Relaxed structures from a DFT study of these cases:
- solid Hf(C8H13O3)2(OiPr)2 (C8H13O3 has SMILES CC([O-])=CC(=O)OC(C)(C)C); molecular crystal, 2 formula units per primitive cell
- gaseous Hf(C8H13O3)2(OiPr)2 (C8H13O3 has SMILES CC([O-])=CC(=O)OC(C)(C)C); 2 formula units per primitive cell

They can include metastable forms, forms that only their symmetry keeps from distorting, and reference structures, such as a clean host or a free molecule. Many lattices were held, and may come from another functional.

The crystal (HfC22H40O8), relaxed in rev-vdW-DF2 with the lattice free:
{"group": "C2/c", "cell": {"a": 9.839, "b": 15.095, "c": 18.276, "beta": 99.74}, "sites": [["C", "8f", 0.0537, 0.3425, 0.0557], ["C", "8f", 0.0554, 0.0377, 0.3633], ["C", "8f", 0.0777, 0.3835, 0.6459], ["C", "8f", 0.1307, 0.1392, 0.5598], ["C", "8f", 0.1332, 0.3281, 0.1341], ["C", "8f", 0.136, 0.059, 0.6109], ["C", "8f", 0.1857, 0.0858, 0.6914], ["C", "8f", 0.2011, 0.0489, 0.3766], ["C", "8f", 0.222, 0.0155, 0.0853], ["C", "8f", 0.2317, 0.2212, 0.8679], ["C", "8f", 0.2325, 0.3859, 0.6574], ["H", "8f", 0.025, 0.2779, 0.0293], ["H", "8f", 0.031, 0.4255, 0.5993], ["H", "8f", 0.0402, 0.3151, 0.6368], ["H", "8f", 0.0414, 0.3806, 0.4434], ["H", "8f", 0.0432, 0.4075, 0.6968], ["H", "8f", 0.06, 0.1894, 0.5756], ["H", "8f", 0.0956, 0.1205, 0.5015], ["H", "8f", 0.117, 0.1366, 0.7086], ["H", "8f", 0.1175, 0.3782, 0.0212], ["H", "8f", 0.1578, 0.3936, 0.1606], ["H", "8f", 0.1618, 0.1799, 0.8947], ["H", "8f", 0.1721, 0.0406, 0.0307], ["H", "8f", 0.1762, 0.4886, 0.4204], ["H", "8f", 0.1805, 0.2377, 0.8112], ["H", "8f", 0.1904, 0.0289, 0.7292], ["H", "8f", 0.2105, 0.3849, 0.3038], ["H", "8f", 0.2339, 0.1692, 0.5648], ["H", "8f", 0.2367, 0.0702, 0.1253], ["H", "8f", 0.2378, 0.4981, 0.5863], ["H", "8f", 0.2474, 0.2167, 0.1005], ["Hf", "4e", 0, 0.2001, 0.25], ["O", "8f", 0.0122, 0.0319, 0.8992], ["O", "8f", 0.0293, 0.0869, 0.178], ["O", "8f", 0.0509, 0.2814, 0.1772], ["O", "8f", 0.205, 0.1741, 0.2979]]}

A free molecule (22 C, 40 H, 1 Hf and 8 O atoms), relaxed in rev-vdW-DF2:
71
pbc="F F F"
H 0.783 3.138 2.143
H 1.913 -2.797 -1.89
H -2.133 2.199 3.814
H -0.451 2.74 4.129
H -0.915 1.015 4.308
H -0.787 -2.568 -4.088
H 1.005 -2.67 -4.077
H 0.171 -1.109 -4.378
H -2.191 -4.112 -0.521
H -2.547 -5.001 0.99
H -1.162 -3.871 0.918
H -3.477 -3.636 3.041
H -2.074 -2.533 2.91
H -3.73 -1.876 2.841
H -3.194 3.432 0.014
H -3.476 4.239 -1.556
H -1.892 3.485 -1.205
H -3.648 2.735 -3.711
H -2.064 2.01 -3.3
H -3.491 0.963 -3.52
H 0.322 2.236 -2.673
H 1.561 3.115 -3.613
H 0.564 3.991 -2.424
H 3.312 1.319 -2.656
H 1.994 0.579 -1.71
H 3.463 1.184 -0.886
H 2.763 4.833 -1.444
H 3.946 3.666 -0.79
H 3.732 3.826 -2.557
H 0.367 -2.149 2.738
H 1.591 -2.717 3.909
H 1.076 -3.784 2.579
H 2.99 -0.522 3.249
H 1.726 -0.109 2.06
H 3.425 -0.314 1.534
H 3.556 -4.034 2.038
H 4.514 -2.597 1.586
H 4.026 -2.845 3.287
H -4.13 -3.093 0.693
H -4.565 1.994 -1.511
O 1.564 2.916 -0.203
O 2.171 -2.444 0.554
O 0.006 1.291 -0.51
O 0.231 -1.261 0.533
O -1.464 0.701 1.736
O -0.902 -1 -1.959
O -2.67 -1.69 0.425
O -2.88 0.989 -0.947
C 0.562 2.135 0.25
C 1.107 -1.924 -0.093
C 0.227 2.368 1.612
C 1.096 -2.201 -1.488
C -0.757 1.65 2.274
C 0.104 -1.732 -2.335
C -1.069 1.932 3.718
C 0.142 -2.049 -3.805
C -2.196 -4.041 0.577
C -3.097 -2.727 2.549
C -2.98 3.387 -1.064
C -3.152 1.937 -3.137
C 1.07 3.035 -2.63
C 2.754 1.37 -1.708
C 3.21 3.839 -1.589
C 1.285 -2.738 2.852
C 2.645 -0.687 2.216
C 3.71 -2.964 2.24
C -3.092 -2.889 1.031
C -3.466 2.06 -1.647
C 2.133 2.758 -1.568
C 2.422 -2.182 1.996
Hf -1.589 -0.201 -0.149

A free molecule (22 C, 40 H, 1 Hf and 8 O atoms), relaxed in rev-vdW-DF2:
71
pbc="F F F"
H -2.655 -2.829 -0.202
H 2.714 1.279 2.468
H -1.869 -2.728 -3.602
H -2.134 -3.89 -2.26
H -0.477 -3.495 -2.826
H 1.806 4.391 1.172
H 2.146 3.568 2.731
H 0.461 3.912 2.217
H 3.786 0.498 -1.646
H 3.666 2.265 -1.864
H 4.708 1.301 -2.952
H 3.542 -0.303 -4.685
H 2.642 -1.061 -3.337
H 1.754 -0.359 -4.715
H -3.784 0.826 -2.655
H -4.839 2.164 -2.113
H -3.852 1.261 -0.925
H -3.697 4.389 -1.287
H -2.732 3.43 -0.125
H -1.91 4.48 -1.309
H -4.219 1.04 1.835
H -2.573 1.718 1.657
H -3.409 1.788 3.234
H -1.27 0.513 4.238
H -0.575 0.454 2.597
H -0.84 -1.059 3.516
H -4.592 -0.988 3.331
H -3.189 -1.863 4.006
H -3.65 -0.268 4.669
H 0.989 -2.871 2.229
H 1.406 -4.104 1.011
H 0.655 -2.57 0.497
H 3.818 -4.164 1.81
H 3.373 -2.979 3.072
H 4.729 -2.634 1.963
H 2.587 -2.104 -1.092
H 4.255 -1.985 -0.454
H 3.477 -3.579 -0.616
H 2.574 1.919 -4.09
H -2.762 3.052 -3.177
O -2.684 -1.123 1.602
O 2.766 -1.02 1.531
O -1.342 0.182 0.315
O 1.348 -0.327 -0.103
O -0.623 -0.958 -2.08
O 0.572 2.3 0.118
O 1.367 1.195 -2.611
O -1.487 1.966 -2.009
C -1.983 -0.897 0.472
C 2.02 -0.067 0.936
C -2.052 -1.962 -0.467
C 2.082 1.196 1.586
C -1.38 -1.935 -1.679
C 1.366 2.3 1.146
C -1.484 -3.09 -2.636
C 1.464 3.613 1.873
C 3.757 1.306 -2.395
C 2.634 -0.235 -4.066
C -3.87 1.666 -1.95
C -2.769 3.81 -1.159
C -3.246 1.178 2.332
C -1.246 -0.059 3.297
C -3.582 -0.868 3.749
C 1.362 -3.02 1.203
C 3.732 -3.091 2.038
C 3.297 -2.521 -0.368
C 2.57 1.105 -3.336
C -2.712 2.645 -2.145
C -2.665 -0.174 2.746
C 2.764 -2.43 1.061
Hf -0.034 0.903 -1.32
